Relaxed structures: P42/mnm ZnF2(100) on C2/m In2Ge2O7(111)

3 cells of ZnF2(100) on 1 of In2Ge2O7(111), with [01-1] along [1-10]; the film is strained by +2.3% and −3.8% in the plane and +1.0% along its normal. The learned potential PET-MAD placed the film on the substrate, for up to three pairs of terminations. DFT then relaxed up to 6 Å on each side of the interface, with the rest of the substrate held and the rest of the film rigid, and the same atoms of each slab alone.

The interface (48 F, 12 Ge, 12 In, 42 O and 24 Zn atoms), relaxed in r2SCAN+rVV10:
138
Lattice="5.5312 0 0 -0.8448 7.8308 0 0 0 51.2" pbc="T T F"
O 1.357 6.524 6.725
O 2.346 2.324 7.113
O 4.726 3.969 7.131
In 1.237 0.605 7.404
Ge 0.289 5.273 7.524
O 4.816 1.124 7.633
Ge 3.871 2.559 7.932
O 4.803 6.564 8.121
In 2.838 6.531 8.446
O 1.559 4.795 8.628
O 2.494 0.267 9.086
O 3.678 2.885 9.687
In 1.955 3.972 10.493
O 3.184 5.804 10.474
Ge 1.94 0.561 10.703
O 0.98 2.022 10.721
O 0.099 7.083 11.142
O 0.101 4.364 11.5
Ge 4.571 5.769 11.544
In 4.673 2.414 11.72
O 3.296 0.667 11.784
O 3.124 3.837 12.275
O 4.146 6.249 13.177
O 4.819 1.588 13.669
In 2.596 7.672 13.732
Ge 2.62 4.266 13.899
O 1.602 5.695 13.976
O 1.61 2.944 14.368
O 1.619 0.193 14.76
Ge 0.601 1.623 14.836
In -0.22 6.047 15.003
O 3.933 4.3 15.067
O 3.761 7.47 15.559
O 0.097 2.052 16.46
In 4.079 3.475 17.016
O -0.075 5.222 16.952
Ge 4.103 0.068 17.183
O 3.084 1.498 17.259
O 2.248 6.578 17.651
O 2.256 3.827 18.043
Ge 1.238 5.257 18.119
In 1.262 1.85 18.286
O 5.415 0.103 18.35
O -0.287 3.273 18.842
O 0.734 5.686 19.744
O 1.492 0.874 20.214
In 4.722 7.053 20.319
Ge 4.826 3.598 20.513
O 3.782 5.008 20.57
O 4.05 2.049 20.771
Ge 2.825 0.987 21.326
O 0.876 3.488 21.306
O 2.885 7.307 21.389
In 1.908 5.368 21.509
O 0.263 6.665 22.307
O 2.302 1.476 22.94
O 4.489 3.753 23.044
In 0.718 2.804 23.347
O 1.959 4.64 23.529
O 5.186 0.822 23.652
Ge -0.185 7.203 23.898
Ge 3.519 4.435 24.298
In 3.421 1.13 24.687
O 4.393 5.944 24.814
O 0.945 7.719 25.171
O 3.523 3.072 25.443
F 0.894 2.551 25.604
F 2.288 5.281 26.072
F 4.498 0.268 26.288
Zn 0.85 0.807 26.766
Zn 3.869 6.12 26.882
Zn 2.338 3.49 26.957
F 2.425 1.601 27.688
F -0.033 6.851 27.756
F 3.991 4.355 27.869
F 5.238 1.689 28.297
F 1.194 4.242 28.356
F 2.739 6.862 28.386
Zn 3.618 0.861 29.197
Zn 5.118 3.474 29.261
Zn 1.135 6.099 29.254
F 1.986 0.099 30.145
F 3.515 2.654 30.134
F -0.401 5.286 30.207
F 4.767 0.063 30.65
F 0.769 2.682 30.684
F 2.354 5.277 30.66
Zn 0.801 0.869 31.598
Zn 2.363 3.48 31.598
Zn 3.925 6.09 31.598
F 2.353 1.692 32.564
F 3.915 4.303 32.564
F -0.054 6.913 32.564
F 5.119 1.693 32.995
F 1.149 4.303 32.995
F 2.712 6.913 32.995
Zn 3.566 0.869 33.962
Zn 5.128 3.479 33.962
Zn 1.159 6.089 33.962
F 2.015 0.044 34.93
F 3.577 2.654 34.93
F -0.392 5.264 34.93
F 4.781 0.044 35.357
F 0.811 2.655 35.357
F 2.374 5.265 35.357
Zn 0.801 0.869 36.326
Zn 2.363 3.48 36.326
Zn 3.925 6.09 36.326
F 2.353 1.692 37.292
F 3.915 4.303 37.292
F -0.054 6.913 37.292
F 5.119 1.693 37.724
F 1.149 4.303 37.724
F 2.712 6.913 37.724
Zn 3.566 0.869 38.69
Zn 5.128 3.479 38.69
Zn 1.159 6.089 38.69
F 1.992 0.061 39.631
F 3.554 2.671 39.631
F -0.415 5.282 39.631
F 4.753 0.061 40.122
F 0.784 2.672 40.122
F 2.346 5.282 40.122
Zn 0.806 0.866 41.058
Zn 2.368 3.476 41.058
Zn 3.93 6.087 41.058
F 2.417 1.652 41.965
F 3.979 4.262 41.965
F 0.01 6.873 41.965
F 5.227 1.61 42.557
F 1.258 4.22 42.557
F 2.82 6.831 42.557
Zn 3.537 0.881 43.445
Zn 5.099 3.491 43.445
Zn 1.13 6.101 43.445
F 3.826 2.493 44.46
F -0.143 5.103 44.46
F 1.419 7.713 44.46

The strained slab of P42/mnm ZnF2(100) alone (48 F and 24 Zn atoms), relaxed in r2SCAN+rVV10:
72
Lattice="5.5312 0 0 -0.8448 7.8308 0 0 0 32" pbc="T T F"
F 1.062 2.486 6.701
F 2.624 5.096 6.701
F 4.186 7.706 6.701
Zn 0.773 0.875 7.713
Zn 2.335 3.485 7.713
Zn 3.897 6.095 7.713
F 2.478 1.594 8.58
F 4.04 4.204 8.58
F 0.071 6.814 8.58
F 5.196 1.642 9.191
F 1.227 4.252 9.191
F 2.789 6.862 9.191
Zn 3.575 0.86 10.091
Zn 5.137 3.47 10.091
Zn 1.168 6.081 10.091
F 1.986 0.06 11.019
F 3.548 2.671 11.019
F -0.421 5.281 11.019
F 4.758 0.058 11.52
F 0.789 2.668 11.52
F 2.351 5.278 11.52
Zn 0.804 0.863 12.454
Zn 2.366 3.473 12.454
Zn 3.929 6.083 12.454
F 2.357 1.685 13.42
F 3.919 4.296 13.42
F -0.05 6.906 13.42
F 5.122 1.686 13.851
F 1.153 4.296 13.851
F 2.715 6.907 13.851
Zn 3.569 0.862 14.818
Zn 5.131 3.472 14.818
Zn 1.162 6.083 14.818
F 2.019 0.037 15.786
F 3.581 2.647 15.786
F -0.388 5.257 15.786
F 4.784 0.038 16.214
F 0.815 2.648 16.214
F 2.377 5.258 16.214
Zn 0.804 0.863 17.182
Zn 2.366 3.473 17.182
Zn 3.929 6.083 17.182
F 2.357 1.685 18.149
F 3.919 4.296 18.149
F -0.05 6.906 18.149
F 5.122 1.686 18.58
F 1.153 4.296 18.58
F 2.715 6.907 18.58
Zn 3.569 0.862 19.546
Zn 5.131 3.472 19.546
Zn 1.162 6.083 19.546
F 1.996 0.054 20.487
F 3.558 2.665 20.487
F -0.411 5.275 20.487
F 4.757 0.054 20.978
F 0.788 2.665 20.978
F 2.35 5.275 20.978
Zn 0.81 0.859 21.915
Zn 2.372 3.469 21.915
Zn 3.934 6.08 21.915
F 2.421 1.645 22.821
F 3.983 4.256 22.821
F 0.014 6.866 22.821
F 5.231 1.603 23.413
F 1.261 4.213 23.413
F 2.824 6.824 23.413
Zn 3.54 0.874 24.301
Zn 5.102 3.484 24.301
Zn 1.133 6.095 24.301
F 3.83 2.486 25.316
F -0.14 5.096 25.316
F 1.423 7.706 25.316
